Relaxed structures from a DFT study of interstitial H in amorphous In-Ga-Zn oxide (In:Ga:Zn = 2:3:1)

They can include metastable forms and reference structures, such as a clean host or a free molecule. Learned potentials proposed many of the starting structures, and made any amorphous part.

A periodic cell (Ga36HIn24O102Zn12, charge -1), relaxed in r2SCAN:
175
Lattice="12.9451 0 0 0 12.9451 0 0 0 12.9451" pbc="T T T"
Ga 3.506 9.182 0.11
In 12.943 3.459 0.18
In 2.847 5.697 0.241
O 0.254 1.292 0.317
O 10.289 9.183 0.313
O 5.675 0.096 0.446
O 11.921 5.294 0.383
In 7.763 0.224 0.635
O 7.132 3.448 0.581
O 0.751 11.588 0.572
Ga 12.75 6.9 0.661
O 9.351 1.752 0.92
O 6.481 6.447 0.889
O 1.754 4.048 1.04
Zn 5.356 3.454 1.091
O 0.058 9.256 1.443
In 1.838 0.606 1.526
O 1.476 6.904 1.523
O 6.892 9.29 1.454
In 8.11 7.59 1.635
In 11.208 1.093 1.732
O 4.043 2.235 1.736
O 4.187 4.909 1.688
O 8.901 5.374 1.871
Ga 8.12 2.751 1.997
O 11.846 3.053 2.033
Ga 10.965 8.93 2.016
O 3.17 9.38 1.971
O 8.435 11.767 2.034
O 11.633 7.181 2.148
In 10.928 5.101 2.321
Ga 12.909 11.133 2.261
Ga 2.873 3.546 2.436
In 5.173 0.565 2.469
O 7.12 1.295 2.451
O 11.148 10.708 2.549
Ga 1.508 8.66 2.558
Zn 5.499 5.998 2.724
Ga 7.14 10.608 2.696
O 12.822 0.013 2.768
O 3.165 12.549 2.84
O 9.411 8.473 2.953
Ga 3.735 10.748 3.13
O 5.491 11.38 3.082
O 1.817 2.068 3.187
Zn 0.921 5.911 3.297
O 6.428 4.224 3.426
O 1.169 10.382 3.434
O 8.985 3.382 3.507
Zn 0.093 3.031 3.643
O 10.44 0.755 3.699
Ga 8.174 5.139 3.671
O 7.222 6.774 3.671
In 9.714 11.71 3.736
O 2.309 4.67 3.855
O 12.33 4.868 3.909
O 1.13 7.671 4.073
O 8.161 10.447 4.266
O 4.894 1.606 4.418
O 4.547 6.611 4.368
O 9.763 5.912 4.512
Ga 12.356 0.141 4.638
Ga 9.598 7.77 4.626
In 2.809 0.858 4.75
Ga 5.621 3.312 4.771
O 3.31 10.235 4.902
In 9.251 1.941 5.01
Ga 3.338 5.497 5.135
O 12.58 1.886 5.161
O 11.14 8.647 5.176
Ga 1.532 10.75 5.237
O 11.244 11.749 5.267
O 1.145 12.538 5.283
O 8 0.339 5.428
Ga 12.915 8.047 5.434
O 5.887 9.258 5.497
In 6.139 7.181 5.588
O 4.362 4.123 5.84
In 11.281 5.041 5.851
Ga 7.565 9.965 5.909
O 8.338 8.1 5.995
O 4.11 12.519 6.002
In 5.963 0.693 6.138
O 6.829 2.779 6.1
Ga 4.703 10.626 6.13
O 10.077 3.365 6.224
O 0.49 9.643 6.252
O 12.61 6.607 6.479
O 6.475 11.477 6.52
O 2.386 1.978 6.578
O 2.46 6.259 6.579
Ga 0.559 2.343 6.7
O 7.339 5.556 6.661
In 11.345 10.229 6.658
O 0.115 4.101 6.753
O 9.041 10.679 7.068
Ga 8.464 12.524 7.084
O 9.93 0.674 7.325
Ga 8.514 6.774 7.41
Ga 6.786 3.994 7.526
Ga 0.991 5.533 7.532
O 10.188 6.08 7.535
Zn 3.648 3.37 7.564
O 5.373 7.361 7.618
Zn 3.145 0.399 7.685
O 4.878 1.47 7.844
Zn 3.528 7.14 7.858
O 4.49 10.243 7.998
O 2.071 11.822 8.044
In 9.975 2.638 8.143
O 12.879 1.43 8.154
O 11.082 8.78 8.298
O 7.284 0.091 8.451
O 5.24 4.3 8.524
O 11.879 11.351 8.492
Zn 5.856 11.549 8.464
O 2.244 4.443 8.637
Ga 11.422 6.904 8.643
Zn 0.484 12.571 8.642
O 8.023 3.212 8.73
O 8 7.825 8.8
O 0.249 6.463 9.001
In 9.016 9.626 9.041
Zn 10.604 12.741 8.955
O 11.298 3.959 9.134
In 5.961 8.513 9.218
In 2.706 10.231 9.272
O 3.182 8.084 9.467
O 7.037 10.344 9.459
O 0.728 9.375 9.606
Ga 5.001 1.37 9.684
O 3.169 1.491 9.738
Ga 11.949 9.91 9.73
O 10.522 1.427 9.934
In 12.446 2.348 9.977
O 9.533 11.542 10.034
Ga 5.262 4.42 10.36
O 10.736 6.426 10.443
In 7.61 12.314 10.417
Ga 7.774 2.729 10.52
Ga 2.156 4.438 10.454
In 1.338 7.604 10.501
O 5.408 12.678 10.503
O 5.925 2.673 10.65
O 0.492 0.353 10.652
Ga 10.606 4.61 10.729
O 10.334 9.216 10.666
H 3.182 11.204 10.673
O 1.215 2.961 11.141
Ga 2.088 1.251 11.152
O 8.894 4.032 11.245
O 6.347 5.6 11.229
O 6.184 8.502 11.311
O 8.147 1.161 11.436
O 3.755 4.478 11.37
O 1.486 5.812 11.534
O 12.221 10.837 11.493
O 11.404 3.171 11.732
Ga 10.463 7.764 11.839
Zn 10.062 1.634 11.9
O 12.454 7.945 12.084
O 1.956 9.09 12.103
In 10.022 10.903 12.123
Ga 5.71 7.025 12.245
Ga 4.499 12.331 12.168
Ga 12.715 12.61 12.247
O 7.917 11.37 12.29
O 2.929 0.377 12.53
O 8.974 7.008 12.637
Ga 0.33 9.736 12.595
Zn 6.562 9.957 12.586
In 7.966 5.191 12.739
O 4.648 10.553 12.679
O 4.006 7.413 12.788
O 10.906 12.831 12.763

A periodic cell (Ga36HIn24O102Zn12, charge -1), relaxed in HSE06:
175
Lattice="12.9451 0 0 0 12.9451 0 0 0 12.9451" pbc="T T T"
Ga 3.498 9.179 0.095
In 12.941 3.446 0.185
In 2.839 5.701 0.23
O 0.257 1.29 0.323
O 10.284 9.198 0.3
O 11.947 5.282 0.398
O 5.674 0.076 0.46
In 7.755 0.212 0.639
O 7.155 3.473 0.609
Ga 12.755 6.899 0.65
O 0.748 11.594 0.571
O 9.35 1.726 0.922
O 6.494 6.447 0.901
O 1.756 4.048 1.021
Zn 5.387 3.503 1.157
O 0.057 9.257 1.425
In 1.821 0.588 1.527
O 1.474 6.907 1.509
O 6.91 9.293 1.466
In 11.2 1.087 1.736
O 4.175 4.942 1.685
In 8.104 7.584 1.654
O 4.076 2.269 1.766
O 8.922 5.369 1.887
Ga 8.136 2.731 1.996
O 11.834 3.039 2.025
Ga 10.955 8.921 1.997
O 3.169 9.387 1.955
O 8.438 11.772 2.037
O 11.632 7.183 2.127
Ga 12.905 11.123 2.245
In 10.942 5.109 2.304
O 7.111 1.291 2.428
Ga 2.87 3.556 2.421
In 5.169 0.579 2.464
Ga 1.508 8.661 2.534
O 11.155 10.684 2.553
Ga 7.142 10.621 2.698
O 12.801 0.001 2.762
Zn 5.488 6.008 2.751
O 3.169 12.557 2.821
O 9.418 8.455 2.954
Ga 3.739 10.756 3.108
O 5.49 11.387 3.064
O 1.82 2.064 3.168
Zn 0.922 5.915 3.301
O 6.41 4.235 3.444
O 1.174 10.382 3.408
O 8.953 3.365 3.521
Zn 0.084 3.018 3.635
O 10.423 0.741 3.694
Ga 8.177 5.133 3.668
O 7.227 6.767 3.681
In 9.735 11.694 3.719
O 2.32 4.682 3.844
O 12.321 4.861 3.889
O 1.116 7.685 4.048
O 8.17 10.464 4.263
O 4.895 1.611 4.419
O 4.563 6.612 4.411
O 9.754 5.906 4.535
Ga 12.372 0.126 4.636
Ga 9.603 7.762 4.631
In 2.81 0.868 4.735
Ga 5.607 3.319 4.786
O 3.317 10.243 4.875
In 9.269 1.933 5.008
Ga 3.335 5.497 5.144
O 12.591 1.868 5.157
O 11.134 8.646 5.194
Ga 1.538 10.742 5.203
O 11.248 11.744 5.262
O 1.162 12.529 5.253
Ga 12.911 8.05 5.418
O 7.981 0.386 5.461
O 5.897 9.266 5.502
In 6.156 7.198 5.6
O 4.332 4.112 5.843
In 11.289 5.034 5.844
Ga 7.568 9.982 5.902
O 8.338 8.103 5.995
O 4.109 12.528 5.967
In 5.947 0.706 6.136
O 6.79 2.795 6.125
Ga 4.701 10.639 6.111
O 10.101 3.344 6.222
O 0.489 9.649 6.223
O 12.635 6.586 6.423
O 6.477 11.492 6.504
O 2.376 1.966 6.566
O 2.474 6.264 6.59
Ga 0.555 2.341 6.701
O 0.117 4.099 6.746
O 7.332 5.571 6.694
In 11.359 10.233 6.655
O 9.031 10.686 7.069
Ga 8.441 12.53 7.089
O 9.909 0.671 7.345
Ga 8.536 6.774 7.4
Ga 6.784 4 7.545
Ga 0.988 5.54 7.517
O 10.211 6.091 7.523
Zn 3.632 3.373 7.576
O 5.404 7.395 7.644
Zn 3.143 0.381 7.652
Zn 3.551 7.177 7.846
O 4.871 1.422 7.859
O 4.452 10.286 7.956
In 9.973 2.63 8.141
O 2.055 11.84 8.07
O 12.88 1.445 8.165
O 11.085 8.789 8.297
O 7.278 0.058 8.475
O 5.24 4.292 8.541
O 11.867 11.352 8.492
Zn 5.864 11.512 8.45
O 2.224 4.445 8.637
O 8.033 3.209 8.732
Ga 11.404 6.91 8.668
Zn 0.47 12.582 8.665
O 8.063 7.816 8.81
O 0.234 6.484 8.973
In 9.033 9.641 9.029
Zn 10.585 12.738 8.964
O 11.28 3.944 9.14
In 6.053 8.456 9.257
In 2.708 10.237 9.255
O 3.146 8.103 9.443
O 7.042 10.314 9.452
O 0.722 9.389 9.625
Ga 4.996 1.355 9.697
Ga 11.946 9.915 9.729
O 3.179 1.531 9.774
O 10.531 1.428 9.937
In 12.439 2.353 9.982
O 9.517 11.537 10.044
Ga 5.259 4.403 10.376
O 10.727 6.417 10.45
In 7.596 12.306 10.428
Ga 7.778 2.723 10.519
Ga 2.151 4.438 10.451
In 1.339 7.609 10.473
O 5.406 12.675 10.527
O 5.934 2.665 10.64
O 0.492 0.365 10.668
Ga 10.593 4.599 10.727
O 10.335 9.218 10.658
H 3.18 11.183 10.668
O 1.2 2.968 11.138
Ga 2.086 1.263 11.166
O 8.884 4.035 11.249
O 6.338 5.588 11.249
O 6.207 8.475 11.331
O 8.148 1.155 11.431
O 3.746 4.485 11.364
O 1.501 5.834 11.512
O 12.215 10.839 11.496
O 11.402 3.176 11.736
Ga 10.454 7.772 11.838
Zn 10.063 1.622 11.899
O 12.436 7.939 12.083
O 1.945 9.075 12.103
In 10.022 10.908 12.113
Ga 4.496 12.33 12.181
Ga 5.709 7.01 12.265
O 7.921 11.37 12.29
Ga 12.716 12.61 12.251
O 2.926 0.379 12.54
Ga 0.321 9.723 12.576
Zn 6.56 9.953 12.601
In 7.975 5.196 12.746
O 8.99 7.001 12.665
O 4.643 10.543 12.659
O 4.008 7.411 12.788
O 10.911 12.824 12.769

A periodic cell (Ga36HIn24O102Zn12, charge -1), relaxed in r2SCAN:
175
Lattice="12.9451 0 0 0 12.9451 0 0 0 12.9451" pbc="T T T"
Ga 3.506 9.198 0.06
In 12.942 3.466 0.19
In 2.856 5.689 0.245
O 10.298 9.178 0.306
O 0.222 1.285 0.352
O 11.925 5.298 0.403
O 5.719 0.108 0.487
In 7.807 0.227 0.636
O 7.156 3.442 0.576
O 0.739 11.589 0.565
Ga 12.751 6.905 0.668
O 9.382 1.763 0.908
O 6.474 6.44 0.878
O 1.777 4.021 1.022
Zn 5.396 3.489 1.138
O 0.06 9.246 1.42
O 6.88 9.296 1.42
In 1.812 0.573 1.543
O 1.482 6.901 1.531
In 8.098 7.588 1.611
In 11.233 1.107 1.739
O 4.189 4.92 1.695
O 4.098 2.248 1.769
O 8.905 5.381 1.864
O 3.183 9.39 1.923
Ga 8.15 2.755 1.989
Ga 10.949 8.919 2.016
O 8.461 11.752 2.015
O 11.865 3.068 2.058
O 11.639 7.185 2.163
Ga 12.887 11.117 2.236
In 10.932 5.106 2.343
Ga 2.88 3.525 2.426
In 5.212 0.575 2.498
O 7.172 1.29 2.469
Ga 1.519 8.651 2.53
O 11.144 10.684 2.569
Zn 5.494 6.002 2.732
Ga 7.161 10.597 2.674
O 3.186 12.549 2.827
O 12.827 12.932 2.786
O 9.392 8.456 2.941
Ga 3.762 10.75 3.082
O 5.516 11.38 3.057
O 1.83 2.042 3.188
Zn 0.931 5.925 3.332
O 6.434 4.199 3.41
O 1.183 10.379 3.375
O 9.005 3.395 3.499
O 10.443 0.77 3.691
Zn 0.117 3.043 3.668
Ga 8.174 5.14 3.657
O 7.206 6.763 3.664
In 9.713 11.733 3.733
O 2.294 4.636 3.838
O 12.337 4.88 3.934
O 1.122 7.7 4.078
O 8.178 10.441 4.248
O 4.924 1.558 4.441
O 4.536 6.57 4.381
O 9.762 5.905 4.506
Ga 9.589 7.761 4.619
Ga 12.373 0.127 4.655
In 2.818 0.839 4.763
Ga 5.653 3.274 4.763
O 3.329 10.25 4.844
In 9.236 1.948 5
Ga 3.348 5.416 5.128
O 12.614 1.867 5.167
O 11.126 8.64 5.173
Ga 1.534 10.714 5.151
O 11.225 11.764 5.272
O 1.162 12.501 5.316
O 8.022 0.323 5.426
Ga 12.899 8.048 5.447
O 5.897 9.251 5.432
In 6.133 7.168 5.586
O 4.375 4.047 5.824
In 11.274 5.04 5.866
Ga 7.571 9.948 5.884
O 8.333 8.091 5.989
O 4.09 12.496 6.041
O 6.863 2.756 6.095
Ga 4.733 10.61 6.084
In 5.977 0.674 6.167
O 10.082 3.349 6.225
O 0.44 9.697 6.22
O 12.605 6.617 6.513
O 6.487 11.464 6.485
O 2.391 1.942 6.595
O 2.459 6.096 6.575
Ga 0.566 2.326 6.722
O 7.344 5.54 6.662
In 11.296 10.235 6.651
O 0.089 4.079 6.762
H 2.595 8.757 6.97
O 9.037 10.661 7.068
Ga 8.484 12.509 7.08
O 9.943 0.652 7.345
Ga 8.501 6.77 7.422
Ga 6.795 3.978 7.522
O 10.182 6.082 7.54
Zn 3.638 3.368 7.578
Ga 1 5.479 7.562
Zn 3.457 7.348 7.621
O 5.342 7.371 7.568
Zn 3.164 0.38 7.713
O 4.89 1.45 7.861
O 4.536 10.261 7.968
In 9.981 2.62 8.144
O 12.904 1.404 8.177
O 11.067 8.775 8.285
O 7.281 0.072 8.435
Zn 5.862 11.553 8.447
O 2.188 11.87 8.443
O 5.247 4.267 8.52
In 2.465 9.831 8.473
O 11.902 11.341 8.492
Ga 11.46 6.902 8.614
O 8.028 3.187 8.727
O 2.189 4.338 8.66
Zn 0.491 12.557 8.742
O 7.935 7.822 8.788
O 0.283 6.452 9.014
Zn 10.617 12.724 8.972
O 11.3 3.951 9.124
In 8.97 9.599 9.054
In 5.85 8.514 9.215
O 3.279 8.04 9.496
O 7.003 10.338 9.476
O 0.705 9.31 9.555
Ga 4.998 1.388 9.7
Ga 11.932 9.884 9.715
O 3.179 1.566 9.773
O 10.545 1.415 9.942
In 12.459 2.361 9.98
O 9.518 11.526 10.022
Ga 5.264 4.421 10.351
O 10.748 6.424 10.427
In 7.595 12.303 10.411
Ga 7.779 2.725 10.522
Ga 2.159 4.426 10.47
In 1.429 7.604 10.514
O 5.371 12.687 10.52
O 0.493 0.376 10.691
O 5.935 2.677 10.666
Ga 10.609 4.612 10.715
O 10.323 9.203 10.658
Ga 2.095 1.274 11.17
O 1.207 2.966 11.183
O 8.899 4.031 11.234
O 6.352 5.593 11.225
O 6.182 8.489 11.304
O 8.153 1.149 11.429
O 3.763 4.487 11.37
O 1.492 5.81 11.548
O 12.224 10.827 11.464
O 11.407 3.183 11.732
Ga 10.474 7.75 11.827
Zn 10.074 1.634 11.893
O 12.463 7.936 12.079
O 1.957 9.145 12.055
In 10.013 10.891 12.11
Ga 5.7 7.017 12.232
Ga 4.546 12.402 12.219
O 7.908 11.37 12.285
Ga 12.698 12.607 12.252
O 2.927 0.36 12.533
Zn 6.542 9.958 12.544
O 4.606 10.581 12.53
O 8.978 7.006 12.624
Ga 0.316 9.722 12.572
In 7.971 5.19 12.726
O 3.994 7.421 12.771
O 10.893 12.81 12.764

A periodic cell (Ga36HIn24O102Zn12, charge -1), relaxed in HSE06:
175
Lattice="12.9451 0 0 0 12.9451 0 0 0 12.9451" pbc="T T T"
Ga 3.499 9.191 0.05
In 12.94 3.45 0.195
In 2.852 5.689 0.232
O 10.3 9.192 0.293
O 0.225 1.28 0.36
O 11.95 5.282 0.418
O 5.715 0.084 0.497
In 7.797 0.212 0.638
O 7.18 3.469 0.606
O 0.74 11.593 0.567
Ga 12.756 6.898 0.658
O 9.384 1.731 0.91
O 6.483 6.448 0.878
O 1.781 4.017 1.003
Zn 5.436 3.536 1.227
O 0.066 9.245 1.406
O 6.898 9.302 1.424
In 1.798 0.556 1.548
O 1.481 6.9 1.515
In 8.088 7.586 1.624
In 11.23 1.096 1.739
O 4.176 4.952 1.696
O 4.13 2.281 1.808
O 8.922 5.379 1.877
O 3.186 9.391 1.913
Ga 8.17 2.731 1.983
O 11.853 3.051 2.05
Ga 10.94 8.908 1.999
O 8.466 11.756 2.016
O 11.637 7.185 2.141
Ga 12.892 11.102 2.226
In 10.941 5.111 2.325
O 7.16 1.286 2.441
Ga 2.876 3.534 2.415
In 5.207 0.585 2.493
Ga 1.523 8.647 2.509
O 11.156 10.659 2.573
Ga 7.162 10.61 2.673
Zn 5.476 6.022 2.755
O 3.188 12.554 2.814
O 12.811 12.916 2.782
O 9.395 8.438 2.939
O 5.514 11.385 3.04
Ga 3.764 10.754 3.069
O 1.832 2.036 3.174
Zn 0.924 5.923 3.329
O 6.408 4.21 3.424
O 1.197 10.376 3.356
O 8.971 3.378 3.51
Ga 8.169 5.134 3.649
O 10.427 0.753 3.678
Zn 0.104 3.027 3.661
O 7.204 6.756 3.671
In 9.737 11.712 3.711
O 2.299 4.649 3.828
O 12.322 4.869 3.914
O 1.104 7.705 4.052
O 8.185 10.461 4.244
O 4.924 1.56 4.443
O 4.543 6.577 4.419
O 9.746 5.898 4.525
Ga 9.586 7.751 4.62
Ga 12.395 0.105 4.655
In 2.822 0.843 4.752
Ga 5.63 3.282 4.776
O 3.341 10.254 4.831
In 9.265 1.939 4.993
Ga 3.337 5.425 5.134
Ga 1.546 10.699 5.133
O 12.622 1.845 5.165
O 11.113 8.637 5.185
O 11.229 11.759 5.265
O 1.181 12.486 5.291
Ga 12.887 8.047 5.426
O 5.91 9.264 5.443
O 8.006 0.375 5.459
In 6.14 7.187 5.6
O 4.334 4.04 5.821
In 11.273 5.034 5.859
Ga 7.58 9.966 5.878
O 8.329 8.095 5.984
O 4.095 12.5 6.014
O 6.816 2.777 6.12
Ga 4.737 10.62 6.082
In 5.967 0.688 6.163
O 10.1 3.33 6.224
O 0.429 9.695 6.184
O 12.618 6.593 6.456
O 6.498 11.484 6.48
O 2.384 1.926 6.586
O 2.462 6.114 6.585
In 11.304 10.235 6.646
Ga 0.564 2.321 6.723
O 7.331 5.558 6.696
O 0.089 4.072 6.753
H 2.581 8.805 6.972
O 9.037 10.671 7.068
Ga 8.47 12.518 7.084
O 9.935 0.651 7.357
Ga 8.513 6.777 7.415
Ga 6.79 3.987 7.541
Ga 0.985 5.489 7.542
O 10.193 6.095 7.533
Zn 3.619 3.379 7.585
Zn 3.466 7.363 7.633
O 5.356 7.404 7.583
Zn 3.167 0.356 7.685
O 4.892 1.391 7.88
O 4.534 10.287 7.955
In 9.973 2.611 8.142
O 12.918 1.411 8.19
O 11.07 8.782 8.285
Zn 5.879 11.549 8.443
O 7.297 0.058 8.462
O 5.241 4.254 8.534
In 2.48 9.843 8.491
O 11.902 11.341 8.49
O 2.188 11.87 8.455
Ga 11.435 6.906 8.642
O 8.036 3.191 8.732
O 2.17 4.352 8.657
O 7.972 7.835 8.785
Zn 0.493 12.56 8.759
O 0.263 6.472 8.985
In 8.985 9.615 9.047
Zn 10.609 12.72 8.973
O 11.28 3.932 9.13
In 5.908 8.506 9.22
O 3.253 8.052 9.492
O 7.017 10.331 9.475
O 0.707 9.32 9.562
Ga 4.995 1.375 9.715
Ga 11.936 9.887 9.71
O 3.19 1.596 9.806
O 10.553 1.413 9.943
In 12.451 2.36 9.983
O 9.518 11.522 10.032
Ga 5.259 4.407 10.366
O 10.738 6.413 10.435
In 7.598 12.302 10.422
Ga 7.782 2.723 10.523
Ga 2.151 4.426 10.464
In 1.425 7.605 10.49
O 5.376 12.686 10.541
O 10.328 9.203 10.65
O 0.498 0.381 10.706
O 5.943 2.672 10.658
Ga 10.598 4.599 10.715
Ga 2.095 1.284 11.182
O 1.192 2.97 11.175
O 8.891 4.035 11.241
O 6.344 5.583 11.239
O 6.183 8.477 11.3
O 8.155 1.148 11.428
O 3.751 4.495 11.36
O 1.502 5.826 11.528
O 12.226 10.824 11.465
O 11.407 3.184 11.734
Ga 10.465 7.756 11.826
Zn 10.078 1.62 11.892
O 12.446 7.928 12.08
O 1.949 9.13 12.053
In 10.018 10.894 12.1
Ga 5.699 7.011 12.235
Ga 4.539 12.397 12.227
O 7.916 11.37 12.283
Ga 12.704 12.601 12.256
O 2.926 0.366 12.544
Zn 6.538 9.954 12.547
O 4.596 10.573 12.519
O 8.992 7.001 12.649
Ga 0.308 9.705 12.558
In 7.974 5.198 12.73
O 3.997 7.417 12.77
O 10.903 12.798 12.766
